Relaxed structures from a DFT study of the fcc Cu(111) / 7.5 Si atoms per nm² / fcc Cu(111) junction

They can include metastable forms and reference structures, such as a clean host or a free molecule. Learned potentials proposed many of the starting structures, and made any amorphous part.

The stack (Cu127Si5), relaxed in r2SCAN under constraints:
132
Lattice="8.7585 0 0 -4.3793 7.5851 0 0 0 34" pbc="T T F"
Cu 2.92 0 6.5
Cu 7.299 0 6.5
Cu 0.73 1.264 6.5
Cu 5.109 1.264 6.5
Cu -1.46 2.528 6.5
Cu 2.92 2.528 6.5
Cu 0.73 3.793 6.5
Cu 5.109 3.793 6.5
Cu -1.46 5.057 6.5
Cu 2.92 5.057 6.5
Cu -3.649 6.321 6.5
Cu 0.73 6.321 6.5
Cu 1.46 0 8.564
Cu 5.839 0 8.564
Cu -0.73 1.264 8.564
Cu 3.649 1.264 8.564
Cu 1.46 2.528 8.564
Cu 5.839 2.528 8.564
Cu -0.73 3.793 8.564
Cu 3.649 3.793 8.564
Cu -2.92 5.057 8.564
Cu 1.46 5.057 8.564
Cu -0.73 6.321 8.564
Cu 3.649 6.321 8.564
Cu 0.002 0 10.62
Cu 4.382 -0.001 10.621
Cu 2.193 1.263 10.617
Cu 6.573 1.264 10.62
Cu 0.005 2.53 10.62
Cu 4.384 2.527 10.616
Cu -2.187 3.793 10.621
Cu 2.191 3.796 10.62
Cu 0.002 5.058 10.622
Cu 4.38 5.057 10.62
Cu -2.187 6.319 10.62
Cu 2.192 6.321 10.622
Cu 7.304 0.001 12.69
Cu 0.739 1.266 12.681
Cu 5.12 1.266 12.683
Cu -1.448 2.529 12.686
Cu 2.925 2.529 12.672
Cu 0.733 3.797 12.694
Cu 5.111 3.791 12.681
Cu -1.454 5.059 12.69
Cu 2.924 5.062 12.694
Cu -3.646 6.317 12.686
Cu 0.739 6.317 12.692
Cu -1.458 7.582 12.683
Cu -0.714 1.258 14.749
Cu 3.65 1.261 14.727
Cu 1.469 2.537 14.743
Cu 5.85 2.542 14.743
Cu 3.638 3.789 14.742
Cu 5.837 5.04 14.748
Cu -2.938 7.582 14.743
Cu 5.828 0.002 14.751
Cu -0.746 3.799 14.762
Cu 1.468 5.042 14.774
Cu -0.725 6.331 14.753
Cu 3.653 6.338 14.763
Si 4.366 0.027 16.764
Cu 2.192 1.244 16.827
Cu 6.594 1.284 16.814
Cu 0.021 2.545 16.832
Cu 4.396 2.513 16.826
Si -2.182 3.803 16.834
Si 2.213 3.758 16.808
Cu 4.357 5.044 16.832
Cu -2.22 6.31 16.813
Si 4.368 7.582 16.837
Cu 0.005 5.089 16.857
Cu 2.164 6.334 16.854
Cu 0.73 1.23 18.903
Cu 5.106 1.205 18.889
Cu 2.914 2.532 18.902
Cu 7.294 2.516 18.909
Cu 0.747 3.786 18.913
Cu 5.132 3.773 18.903
Cu -1.447 5.031 18.907
Cu 2.911 5.039 18.91
Cu -3.641 6.315 18.909
Cu -1.409 7.554 18.887
Cu 2.931 7.559 18.91
Si 0.745 6.288 18.997
Cu 8.031 1.242 20.973
Cu 3.642 1.261 20.976
Cu 1.458 2.506 20.972
Cu 5.835 2.504 20.968
Cu -0.736 3.757 20.991
Cu 3.655 3.776 20.972
Cu 1.466 5.028 20.995
Cu 5.842 5.035 20.972
Cu -0.73 6.302 20.977
Cu 3.671 6.301 20.993
Cu -2.909 7.567 20.968
Cu 1.464 7.568 20.977
Cu 2.197 1.243 23.042
Cu 6.577 1.247 23.04
Cu 0.009 2.507 23.045
Cu 4.387 2.507 23.041
Cu 2.198 3.768 23.046
Cu 6.572 3.772 23.044
Cu 0.005 5.038 23.046
Cu 4.386 5.034 23.045
Cu -2.186 6.3 23.04
Cu 2.196 6.303 23.046
Cu 0.006 7.566 23.043
Cu 4.388 7.568 23.044
Cu 0.742 1.244 25.099
Cu 5.121 1.244 25.099
Cu -1.448 2.509 25.099
Cu 2.931 2.509 25.099
Cu 0.742 3.773 25.099
Cu 5.121 3.773 25.099
Cu -1.448 5.037 25.099
Cu 2.931 5.037 25.099
Cu -3.638 6.301 25.099
Cu 0.742 6.301 25.099
Cu -1.448 7.565 25.099
Cu 2.931 7.565 25.099
Cu -0.718 1.244 27.164
Cu 3.661 1.244 27.164
Cu 1.471 2.509 27.164
Cu 5.851 2.509 27.164
Cu -0.718 3.773 27.164
Cu 3.661 3.773 27.164
Cu -2.908 5.037 27.164
Cu 1.472 5.037 27.164
Cu -0.718 6.301 27.164
Cu 3.661 6.301 27.164
Cu -2.908 7.565 27.164
Cu 1.472 7.565 27.164

The stack (Cu115Si5), relaxed in r2SCAN under constraints:
120
Lattice="8.7585 0 0 -4.3793 7.5851 0 0 0 34" pbc="T T F"
Cu 2.92 0 6.5
Cu 7.299 0 6.5
Cu 0.73 1.264 6.5
Cu 5.109 1.264 6.5
Cu -1.46 2.528 6.5
Cu 2.92 2.528 6.5
Cu 0.73 3.793 6.5
Cu 5.109 3.793 6.5
Cu -1.46 5.057 6.5
Cu 2.92 5.057 6.5
Cu -3.649 6.321 6.5
Cu 0.73 6.321 6.5
Cu 1.46 0 8.564
Cu 5.839 0 8.564
Cu -0.73 1.264 8.564
Cu 3.649 1.264 8.564
Cu 1.46 2.528 8.564
Cu 5.839 2.528 8.564
Cu -0.73 3.793 8.564
Cu 3.649 3.793 8.564
Cu -2.92 5.057 8.564
Cu 1.46 5.057 8.564
Cu -0.73 6.321 8.564
Cu 3.649 6.321 8.564
Cu 0.001 0 10.621
Cu 4.377 0.003 10.621
Cu 2.191 1.261 10.621
Cu 6.567 1.266 10.619
Cu 0.002 2.528 10.618
Cu 4.382 2.529 10.618
Cu -2.188 3.796 10.621
Cu 2.188 3.791 10.619
Cu -0.002 5.054 10.621
Cu 4.38 5.057 10.621
Cu -2.187 6.321 10.628
Cu 2.191 6.321 10.616
Cu 2.92 0.001 12.703
Cu 7.292 0.006 12.68
Cu 0.741 1.274 12.687
Cu 5.108 1.266 12.696
Cu -1.455 2.53 12.675
Cu 2.924 2.528 12.675
Cu 0.729 3.792 12.696
Cu 5.12 3.784 12.687
Cu -1.46 5.057 12.703
Cu 2.913 5.051 12.68
Cu -3.647 6.322 12.686
Cu 0.716 6.322 12.667
Si 3.639 6.322 14.661
Cu 3.64 1.28 14.763
Cu 8.02 1.264 14.751
Cu 1.474 2.524 14.753
Cu 5.854 2.535 14.753
Cu -0.739 3.778 14.763
Cu 3.641 3.795 14.751
Cu 1.465 5.074 14.757
Cu 5.811 5.087 14.78
Cu -0.705 6.322 14.765
Cu -2.948 7.556 14.78
Cu 1.465 7.57 14.758
Cu 2.931 0.01 16.841
Cu 5.14 1.243 16.834
Cu 0.763 1.294 16.845
Si -1.426 2.519 16.836
Si 2.953 2.541 16.836
Cu 0.761 3.817 16.834
Cu 5.142 3.766 16.845
Cu -1.449 5.049 16.841
Cu 2.974 5.078 16.803
Cu 2.974 7.567 16.804
Si -3.583 6.322 16.908
Si 0.714 6.322 16.857
Cu 2.219 1.283 18.923
Cu 6.604 1.275 18.904
Cu 0.008 2.536 18.915
Cu 4.387 2.524 18.915
Cu -2.16 3.777 18.923
Cu 2.224 3.785 18.904
Cu 0.026 5.07 18.921
Cu 4.407 5.069 18.914
Cu -2.172 6.323 18.941
Cu 2.193 6.323 18.892
Cu -4.351 7.577 18.914
Cu 0.026 7.575 18.922
Cu 2.941 0.006 20.982
Cu 0.748 1.267 20.975
Cu 5.131 1.267 20.972
Cu -1.44 2.528 20.991
Cu 2.939 2.534 20.991
Cu 0.752 3.794 20.971
Cu 5.127 3.795 20.975
Cu -1.438 5.055 20.982
Cu 2.938 5.062 20.968
Cu -3.633 6.323 20.993
Cu 0.751 6.323 20.989
Cu 2.938 7.584 20.968
Cu 1.482 0.003 23.036
Cu 5.861 0.003 23.036
Cu -0.708 1.267 23.036
Cu 3.672 1.267 23.036
Cu 1.482 2.531 23.036
Cu 5.861 2.531 23.036
Cu -0.708 3.796 23.036
Cu 3.672 3.796 23.036
Cu -2.897 5.06 23.036
Cu 1.482 5.06 23.036
Cu -0.708 6.324 23.036
Cu 3.672 6.324 23.036
Cu 0.022 0.003 25.1
Cu 4.402 0.003 25.1
Cu 2.212 1.267 25.1
Cu 6.591 1.267 25.1
Cu 0.022 2.531 25.1
Cu 4.402 2.531 25.1
Cu -2.167 3.796 25.1
Cu 2.212 3.796 25.1
Cu 0.022 5.06 25.1
Cu 4.402 5.06 25.1
Cu -2.167 6.324 25.1
Cu 2.212 6.324 25.1

The stack (Cu115Si5), relaxed in r2SCAN under constraints:
120
Lattice="8.7585 0 0 -4.3793 7.5851 0 0 0 34" pbc="T T F"
Cu 2.92 0 6.5
Cu 7.299 0 6.5
Cu 0.73 1.264 6.5
Cu 5.109 1.264 6.5
Cu -1.46 2.528 6.5
Cu 2.92 2.528 6.5
Cu 0.73 3.793 6.5
Cu 5.109 3.793 6.5
Cu -1.46 5.057 6.5
Cu 2.92 5.057 6.5
Cu -3.649 6.321 6.5
Cu 0.73 6.321 6.5
Cu 1.46 0 8.564
Cu 5.839 0 8.564
Cu -0.73 1.264 8.564
Cu 3.649 1.264 8.564
Cu 1.46 2.528 8.564
Cu 5.839 2.528 8.564
Cu -0.73 3.793 8.564
Cu 3.649 3.793 8.564
Cu -2.92 5.057 8.564
Cu 1.46 5.057 8.564
Cu -0.73 6.321 8.564
Cu 3.649 6.321 8.564
Cu 0 0 10.619
Cu 4.382 0 10.623
Cu 2.194 1.263 10.619
Cu 6.57 1.266 10.623
Cu 0 2.531 10.619
Cu 4.379 2.526 10.619
Cu -2.186 3.794 10.619
Cu 2.19 3.79 10.623
Cu 0.002 5.056 10.623
Cu 4.379 5.056 10.619
Cu -2.184 6.321 10.619
Cu 2.19 6.321 10.62
Cu 2.921 0.003 12.693
Cu 7.298 0.003 12.688
Cu 0.742 1.28 12.674
Cu 5.114 1.256 12.696
Cu -1.454 2.529 12.693
Cu 2.925 2.527 12.693
Cu 0.734 3.8 12.696
Cu 5.121 3.776 12.674
Cu -1.458 5.053 12.693
Cu 2.919 5.053 12.687
Cu -3.637 6.321 12.671
Cu 0.713 6.321 12.689
Si 3.66 6.32 14.666
Cu -0.726 1.263 14.756
Cu 3.655 1.276 14.763
Cu 1.443 2.534 14.753
Cu 5.822 2.521 14.753
Cu -0.725 3.78 14.762
Cu 3.653 3.793 14.756
Cu 1.486 5.086 14.779
Cu 5.827 5.071 14.756
Cu -0.763 6.32 14.764
Cu -2.932 7.57 14.756
Cu 1.486 7.555 14.779
Cu 4.365 0.008 16.836
Cu 2.154 1.239 16.828
Cu 6.53 1.293 16.848
Si -0.038 2.515 16.834
Si 4.342 2.54 16.834
Cu 2.15 3.762 16.848
Cu 6.534 3.816 16.828
Cu -0.015 5.047 16.836
Cu 4.321 5.075 16.807
Cu 4.321 7.565 16.807
Si -2.18 6.32 16.864
Si 2.122 6.32 16.908
Cu 0.691 1.275 18.903
Cu 5.073 1.28 18.923
Cu 2.906 2.52 18.915
Cu 7.285 2.536 18.915
Cu 0.694 3.776 18.923
Cu 5.07 3.781 18.903
Cu -1.491 5.067 18.921
Cu 2.886 5.065 18.915
Cu 0.707 6.32 18.937
Cu 5.101 6.32 18.893
Cu -1.491 7.573 18.921
Cu 2.886 7.575 18.915
Cu 4.352 0.003 20.982
Cu 2.162 1.264 20.972
Cu 6.545 1.264 20.975
Cu -0.026 2.525 20.991
Cu 4.354 2.531 20.991
Cu 2.165 3.792 20.975
Cu 6.541 3.792 20.972
Cu -0.027 5.053 20.982
Cu 4.355 5.059 20.968
Cu -2.216 6.32 20.989
Cu 2.167 6.32 20.992
Cu 4.355 7.582 20.968
Cu 1.431 0 23.036
Cu 5.81 0 23.036
Cu 3.621 1.264 23.036
Cu 8 1.264 23.036
Cu 1.431 2.528 23.036
Cu 5.81 2.528 23.036
Cu -0.759 3.792 23.036
Cu 3.621 3.792 23.036
Cu 1.431 5.056 23.036
Cu 5.81 5.056 23.036
Cu -0.759 6.321 23.036
Cu 3.621 6.321 23.036
Cu 2.891 0 25.1
Cu 7.27 0 25.1
Cu 0.701 1.264 25.1
Cu 5.08 1.264 25.1
Cu 2.891 2.528 25.1
Cu 7.27 2.528 25.1
Cu 0.701 3.792 25.1
Cu 5.08 3.792 25.1
Cu -1.488 5.056 25.1
Cu 2.891 5.056 25.1
Cu 0.701 6.321 25.1
Cu 5.08 6.321 25.1

The stack (Cu127Si5), relaxed in r2SCAN under constraints:
132
Lattice="8.7585 0 0 -4.3793 7.5851 0 0 0 34" pbc="T T F"
Cu 2.92 0 6.5
Cu 7.299 0 6.5
Cu 0.73 1.264 6.5
Cu 5.109 1.264 6.5
Cu -1.46 2.528 6.5
Cu 2.92 2.528 6.5
Cu 0.73 3.793 6.5
Cu 5.109 3.793 6.5
Cu -1.46 5.057 6.5
Cu 2.92 5.057 6.5
Cu -3.649 6.321 6.5
Cu 0.73 6.321 6.5
Cu 1.46 0 8.564
Cu 5.839 0 8.564
Cu -0.73 1.264 8.564
Cu 3.649 1.264 8.564
Cu 1.46 2.528 8.564
Cu 5.839 2.528 8.564
Cu -0.73 3.793 8.564
Cu 3.649 3.793 8.564
Cu -2.92 5.057 8.564
Cu 1.46 5.057 8.564
Cu -0.73 6.321 8.564
Cu 3.649 6.321 8.564
Cu 0.002 0 10.62
Cu 2.192 1.263 10.617
Cu 6.573 1.265 10.62
Cu 0.004 2.53 10.62
Cu 4.383 2.527 10.616
Cu -2.187 3.793 10.621
Cu 2.19 3.796 10.621
Cu 0.002 5.058 10.623
Cu 4.38 5.056 10.62
Cu -2.188 6.319 10.62
Cu 2.192 6.321 10.622
Cu 0.003 7.584 10.621
Cu 7.303 0.001 12.69
Cu 0.738 1.266 12.682
Cu 5.12 1.265 12.683
Cu -1.448 2.529 12.687
Cu 2.925 2.529 12.672
Cu 0.732 3.796 12.695
Cu 5.11 3.791 12.682
Cu -1.455 5.059 12.69
Cu 2.924 5.061 12.695
Cu -3.647 6.317 12.686
Cu 0.738 6.317 12.693
Cu -1.459 7.581 12.683
Cu -0.716 1.257 14.749
Cu 3.651 1.259 14.724
Cu 1.469 2.537 14.744
Cu 5.851 2.542 14.744
Cu 3.636 3.788 14.743
Cu 5.837 5.041 14.748
Cu -2.939 7.581 14.744
Cu 5.827 0.001 14.753
Cu -0.746 3.8 14.763
Cu 1.469 5.041 14.777
Cu -0.725 6.33 14.754
Cu 3.651 6.337 14.763
Si 4.366 0.028 16.768
Cu 2.192 1.244 16.821
Cu 6.592 1.281 16.817
Cu 0.019 2.543 16.825
Cu 4.395 2.513 16.82
Si -2.182 3.803 16.836
Si 2.214 3.754 16.818
Cu 4.358 5.045 16.825
Cu -2.216 6.309 16.816
Si 4.37 7.582 16.837
Cu 0.006 5.089 16.86
Cu 2.163 6.334 16.859
Cu 0.727 1.228 18.9
Cu 5.104 1.205 18.887
Cu 2.914 2.531 18.899
Cu 7.292 2.518 18.907
Cu 0.747 3.783 18.909
Cu 5.134 3.774 18.901
Cu -1.448 5.031 18.91
Cu 2.909 5.035 18.907
Cu -3.645 6.316 18.906
Cu -1.412 7.555 18.885
Cu 2.929 7.559 18.914
Si 0.74 6.29 19.008
Cu 2.198 1.24 20.962
Cu 6.58 1.253 20.979
Cu 0.007 2.502 20.97
Cu 4.387 2.507 20.962
Cu 2.202 3.759 20.999
Cu 6.574 3.771 20.993
Cu 0.006 5.026 20.986
Cu 4.39 5.033 20.97
Cu -2.193 6.302 20.979
Cu 2.206 6.298 20.987
Cu 0.007 7.565 20.984
Cu 4.388 7.563 20.993
Cu 0.743 1.244 23.048
Cu 5.12 1.243 23.043
Cu 2.933 2.499 23.048
Cu 0.738 3.768 23.049
Cu 5.116 3.769 23.048
Cu -1.452 5.037 23.049
Cu 2.932 5.034 23.048
Cu -1.453 7.563 23.044
Cu 2.928 7.565 23.049
Cu -1.448 2.506 23.051
Cu 0.739 6.298 23.05
Cu 5.117 6.296 23.051
Cu -0.715 1.242 25.102
Cu 3.664 1.242 25.102
Cu 1.475 2.506 25.102
Cu 5.854 2.506 25.102
Cu -0.715 3.77 25.102
Cu 3.664 3.77 25.102
Cu -2.905 5.035 25.102
Cu 1.475 5.035 25.102
Cu -0.715 6.299 25.102
Cu 3.664 6.299 25.102
Cu -2.905 7.563 25.102
Cu 1.475 7.563 25.102
Cu 2.204 1.242 27.167
Cu 6.584 1.242 27.167
Cu 0.015 2.506 27.167
Cu 4.394 2.506 27.167
Cu -2.175 3.77 27.167
Cu 2.204 3.77 27.167
Cu 0.015 5.035 27.167
Cu 4.394 5.035 27.167
Cu -2.175 6.299 27.167
Cu 2.204 6.299 27.167
Cu -4.364 7.563 27.167
Cu 0.015 7.563 27.167

The stack (Cu115Si5), relaxed in r2SCAN under constraints:
120
Lattice="8.7585 0 0 -4.3793 7.5851 0 0 0 34" pbc="T T F"
Cu 2.92 0 6.5
Cu 7.299 0 6.5
Cu 0.73 1.264 6.5
Cu 5.109 1.264 6.5
Cu -1.46 2.528 6.5
Cu 2.92 2.528 6.5
Cu 0.73 3.793 6.5
Cu 5.109 3.793 6.5
Cu -1.46 5.057 6.5
Cu 2.92 5.057 6.5
Cu -3.649 6.321 6.5
Cu 0.73 6.321 6.5
Cu 1.46 0 8.564
Cu 5.839 0 8.564
Cu -0.73 1.264 8.564
Cu 3.649 1.264 8.564
Cu 1.46 2.528 8.564
Cu 5.839 2.528 8.564
Cu -0.73 3.793 8.564
Cu 3.649 3.793 8.564
Cu -2.92 5.057 8.564
Cu 1.46 5.057 8.564
Cu -0.73 6.321 8.564
Cu 3.649 6.321 8.564
Cu 0.002 0.002 10.618
Cu 4.383 0.002 10.62
Cu 2.188 1.264 10.616
Cu 6.567 1.27 10.618
Cu -0.002 2.526 10.619
Cu 4.379 2.527 10.624
Cu -2.187 3.793 10.624
Cu 2.192 3.791 10.618
Cu 0.003 5.059 10.615
Cu 4.381 5.057 10.617
Cu -2.187 6.319 10.618
Cu 2.188 6.321 10.618
Cu 2.921 0 12.676
Cu 7.292 0.01 12.67
Cu 0.731 1.268 12.698
Cu 5.109 1.264 12.705
Cu -1.46 2.529 12.705
Cu 2.915 2.517 12.689
Cu 0.727 3.791 12.676
Cu 5.109 3.791 12.686
Cu -1.447 5.055 12.688
Cu 2.91 5.058 12.681
Cu -3.645 6.329 12.681
Cu 0.727 6.321 12.698
Si 4.378 5.063 14.659
Cu 6.586 1.24 14.769
Cu 2.208 1.253 14.762
Cu 0.014 2.54 14.769
Cu 4.397 2.564 14.783
Cu 2.191 3.796 14.754
Cu 6.533 3.8 14.782
Cu 0.007 5.039 14.766
Cu -2.19 6.324 14.759
Cu 2.21 6.321 14.764
Cu -0.013 7.582 14.766
Cu 4.375 7.57 14.758
Cu 0.717 1.226 16.841
Cu 5.1 1.256 16.846
Cu -1.455 2.527 16.844
Cu 2.903 2.49 16.85
Si 0.747 3.773 16.835
Cu 2.953 5.021 16.81
Cu 0.757 6.31 16.844
Cu 5.108 6.265 16.808
Si -1.46 7.552 16.834
Si 7.281 0.015 16.852
Si 5.131 3.744 16.902
Cu -1.428 5.046 16.854
Cu 3.643 1.227 18.924
Cu 8.026 1.234 18.925
Cu 1.453 2.513 18.919
Cu 5.843 2.51 18.944
Cu -0.705 3.774 18.925
Cu 3.667 3.769 18.916
Cu 1.465 5.019 18.908
Cu 5.839 5.026 18.917
Cu -0.723 6.313 18.921
Cu 3.647 6.314 18.894
Cu -2.898 7.556 18.907
Cu 1.479 7.567 18.925
Cu 2.19 1.241 20.982
Cu 6.575 1.24 20.994
Cu 0.003 2.505 20.987
Cu 4.38 2.506 20.985
Cu 2.196 3.77 20.979
Cu 6.578 3.774 20.984
Cu 0.008 5.037 20.983
Cu 4.382 5.038 20.978
Cu -2.184 6.298 20.98
Cu 2.197 6.296 20.976
Cu 0.009 7.564 20.985
Cu 4.387 7.559 20.975
Cu 0.739 1.242 23.041
Cu 5.118 1.242 23.041
Cu 2.928 2.506 23.041
Cu 7.307 2.506 23.041
Cu 0.739 3.771 23.041
Cu 5.118 3.771 23.041
Cu -1.451 5.035 23.041
Cu 2.928 5.035 23.041
Cu 0.739 6.299 23.041
Cu 5.118 6.299 23.041
Cu -1.451 7.563 23.041
Cu 2.928 7.563 23.041
Cu 3.658 1.242 25.105
Cu 8.037 1.242 25.105
Cu 1.468 2.506 25.105
Cu 5.848 2.506 25.105
Cu -0.721 3.771 25.105
Cu 3.658 3.771 25.105
Cu 1.468 5.035 25.105
Cu 5.848 5.035 25.105
Cu -0.721 6.299 25.105
Cu 3.658 6.299 25.105
Cu -2.911 7.563 25.105
Cu 1.468 7.563 25.105

The stack (Cu114Si5), relaxed in r2SCAN under constraints:
119
Lattice="8.7585 0 0 -4.3793 7.5851 0 0 0 34" pbc="T T F"
Cu 2.92 0 6.5
Cu 7.299 0 6.5
Cu 0.73 1.264 6.5
Cu 5.109 1.264 6.5
Cu -1.46 2.528 6.5
Cu 2.92 2.528 6.5
Cu 0.73 3.793 6.5
Cu 5.109 3.793 6.5
Cu -1.46 5.057 6.5
Cu 2.92 5.057 6.5
Cu -3.649 6.321 6.5
Cu 0.73 6.321 6.5
Cu 1.46 0 8.564
Cu 5.839 0 8.564
Cu -0.73 1.264 8.564
Cu 3.649 1.264 8.564
Cu 1.46 2.528 8.564
Cu 5.839 2.528 8.564
Cu -0.73 3.793 8.564
Cu 3.649 3.793 8.564
Cu -2.92 5.057 8.564
Cu 1.46 5.057 8.564
Cu -0.73 6.321 8.564
Cu 3.649 6.321 8.564
Cu 4.378 0.001 10.621
Cu 2.195 1.264 10.621
Cu 6.568 1.266 10.617
Cu -0.004 2.53 10.615
Cu 4.377 2.532 10.619
Cu -2.19 3.792 10.621
Cu 2.189 3.791 10.624
Cu 0.004 5.056 10.619
Cu 4.381 5.059 10.625
Cu -2.189 6.323 10.625
Cu 2.186 6.321 10.616
Cu 4.379 7.582 10.62
Cu 2.915 0.002 12.702
Cu 7.292 0.003 12.678
Cu 0.739 1.274 12.663
Cu 5.106 1.265 12.675
Cu 2.927 2.533 12.7
Cu 7.298 2.525 12.694
Cu 0.726 3.789 12.691
Cu 5.118 3.785 12.69
Cu -1.459 5.053 12.675
Cu 2.914 5.059 12.677
Cu -3.638 6.323 12.7
Cu 0.711 6.323 12.685
Cu -0.717 1.248 14.744
Cu 1.455 2.506 14.744
Cu -0.751 3.796 14.75
Cu 1.473 5.061 14.745
Si 3.652 6.316 14.667
Cu 5.847 0.006 14.756
Cu 3.658 1.252 14.756
Cu 5.815 2.524 14.755
Cu 3.64 3.841 14.771
Cu -2.928 5.085 14.792
Cu -0.749 6.303 14.76
Cu -2.969 7.57 14.804
Si 5.135 1.228 16.807
Si 0.772 1.296 16.829
Cu 2.951 2.518 16.813
Cu 7.307 2.483 16.81
Cu 0.738 3.801 16.809
Cu 5.13 3.807 16.831
Si -1.481 5.048 16.814
Cu 0.738 6.319 16.824
Cu -1.505 7.54 16.816
Cu 3.076 7.47 16.761
Si 2.939 5.023 16.864
Cu -2.93 7.566 18.844
Cu -0.692 1.224 18.857
Cu 3.682 1.232 18.864
Cu 1.478 2.503 18.883
Cu 5.846 2.498 18.876
Cu -0.727 3.775 18.872
Cu 3.669 3.785 18.894
Cu 1.477 5.041 18.898
Cu -2.89 5.055 18.852
Cu -0.732 6.289 18.871
Cu 3.674 6.273 18.853
Cu 1.493 7.579 18.852
Cu 2.209 1.239 20.93
Cu 6.589 1.243 20.928
Cu 0.01 2.505 20.931
Cu 4.392 2.502 20.938
Cu -2.178 3.77 20.934
Cu 2.203 3.769 20.942
Cu 0.011 5.035 20.937
Cu 4.401 5.039 20.93
Cu -2.18 6.305 20.924
Cu 2.205 6.303 20.936
Cu 0.021 7.559 20.927
Cu 4.393 7.558 20.923
Cu 0.747 1.242 22.989
Cu 5.127 1.242 22.989
Cu -1.442 2.506 22.989
Cu 2.937 2.506 22.989
Cu 0.747 3.771 22.989
Cu 5.127 3.771 22.989
Cu -1.442 5.035 22.989
Cu 2.937 5.035 22.989
Cu -3.632 6.299 22.989
Cu 0.747 6.299 22.989
Cu -1.442 7.563 22.989
Cu 2.937 7.563 22.989
Cu -0.712 1.242 25.054
Cu 3.667 1.242 25.054
Cu 1.477 2.506 25.054
Cu 5.857 2.506 25.054
Cu -0.712 3.771 25.054
Cu 3.667 3.771 25.054
Cu -2.902 5.035 25.054
Cu 1.477 5.035 25.054
Cu -0.712 6.299 25.054
Cu 3.667 6.299 25.054
Cu -2.902 7.563 25.054
Cu 1.477 7.563 25.054

The stack (Cu126Si5), relaxed in r2SCAN under constraints:
131
Lattice="8.7585 0 0 -4.3793 7.5851 0 0 0 34" pbc="T T F"
Cu 2.92 0 6.5
Cu 7.299 0 6.5
Cu 0.73 1.264 6.5
Cu 5.109 1.264 6.5
Cu -1.46 2.528 6.5
Cu 2.92 2.528 6.5
Cu 0.73 3.793 6.5
Cu 5.109 3.793 6.5
Cu -1.46 5.057 6.5
Cu 2.92 5.057 6.5
Cu -3.649 6.321 6.5
Cu 0.73 6.321 6.5
Cu 1.46 0 8.564
Cu 5.839 0 8.564
Cu -0.73 1.264 8.564
Cu 3.649 1.264 8.564
Cu 1.46 2.528 8.564
Cu 5.839 2.528 8.564
Cu -0.73 3.793 8.564
Cu 3.649 3.793 8.564
Cu -2.92 5.057 8.564
Cu 1.46 5.057 8.564
Cu -0.73 6.321 8.564
Cu 3.649 6.321 8.564
Cu 0.002 0 10.619
Cu 2.194 1.262 10.613
Cu 6.574 1.265 10.616
Cu 0.007 2.531 10.62
Cu 4.385 2.527 10.613
Cu -2.184 3.795 10.621
Cu 2.191 3.796 10.621
Cu 0.003 5.058 10.625
Cu 4.38 5.057 10.616
Cu -2.188 6.318 10.623
Cu 2.192 6.323 10.625
Cu 0.004 7.583 10.624
Cu 7.303 0.004 12.691
Cu 0.744 1.265 12.677
Cu 5.123 1.263 12.681
Cu -1.445 2.529 12.678
Cu 2.928 2.529 12.667
Cu 0.732 3.798 12.696
Cu 5.115 3.793 12.674
Cu -1.449 5.064 12.695
Cu 2.926 5.062 12.69
Cu 0.74 6.314 12.701
Cu 5.108 6.317 12.686
Cu -1.457 7.582 12.682
Cu -0.706 1.266 14.743
Cu 3.649 1.262 14.719
Cu 1.468 2.544 14.736
Cu 5.858 2.536 14.731
Cu 3.65 3.795 14.729
Cu -2.909 5.044 14.744
Cu -2.936 7.576 14.741
Cu -0.745 3.815 14.768
Cu 1.456 5.029 14.786
Cu -0.706 6.323 14.775
Cu 3.636 6.342 14.772
Cu 1.445 7.575 14.759
Si 4.373 0.019 16.764
Si 8.749 0.007 16.814
Cu 2.194 1.248 16.803
Cu 6.611 1.284 16.795
Cu 4.413 2.523 16.804
Cu 0.028 2.613 16.803
Si -2.158 3.825 16.806
Si 2.223 3.76 16.78
Cu 4.356 5.072 16.81
Cu -2.166 6.294 16.788
Cu 2.052 6.273 16.855
Cu 0.769 3.851 18.831
Cu -1.4 5.058 18.828
Cu -1.385 7.574 18.846
Cu 7.331 0 18.861
Cu 0.742 1.273 18.862
Cu 5.134 1.26 18.872
Cu -1.438 2.561 18.862
Cu 2.927 2.552 18.868
Cu 5.149 3.815 18.867
Cu 2.922 5.065 18.874
Cu -3.615 6.347 18.864
Si 0.755 6.329 18.95
Cu 1.486 0.016 20.924
Cu 5.86 0.007 20.928
Cu -0.713 1.271 20.929
Cu 3.659 1.286 20.936
Cu 1.475 2.538 20.927
Cu 5.857 2.54 20.933
Cu -0.712 3.789 20.932
Cu 3.675 3.803 20.93
Cu -2.896 5.068 20.928
Cu -0.716 6.326 20.93
Cu 3.689 6.327 20.945
Cu 1.482 5.056 20.95
Cu 0.025 0.011 22.999
Cu 4.403 0.008 22.997
Cu 2.214 1.272 23
Cu 6.593 1.273 22.996
Cu 0.026 2.537 22.997
Cu 4.406 2.535 22.998
Cu -2.164 3.804 22.997
Cu 2.216 3.798 23
Cu 0.023 5.066 22.998
Cu 4.405 5.063 23.003
Cu -2.167 6.331 22.993
Cu 2.215 6.331 23
Cu 2.95 0.009 25.054
Cu 7.329 0.009 25.054
Cu 0.76 1.273 25.054
Cu 5.139 1.273 25.054
Cu -1.43 2.537 25.054
Cu 2.95 2.537 25.054
Cu 0.76 3.801 25.054
Cu 5.139 3.801 25.054
Cu -1.43 5.065 25.054
Cu 2.95 5.065 25.054
Cu -3.619 6.33 25.054
Cu 0.76 6.33 25.054
Cu 1.49 0.009 27.118
Cu 5.869 0.009 27.118
Cu -0.7 1.273 27.118
Cu 3.68 1.273 27.118
Cu 1.49 2.537 27.118
Cu 5.869 2.537 27.118
Cu -0.7 3.801 27.118
Cu 3.68 3.801 27.118
Cu -2.889 5.065 27.118
Cu 1.49 5.065 27.118
Cu -0.7 6.33 27.118
Cu 3.68 6.33 27.118
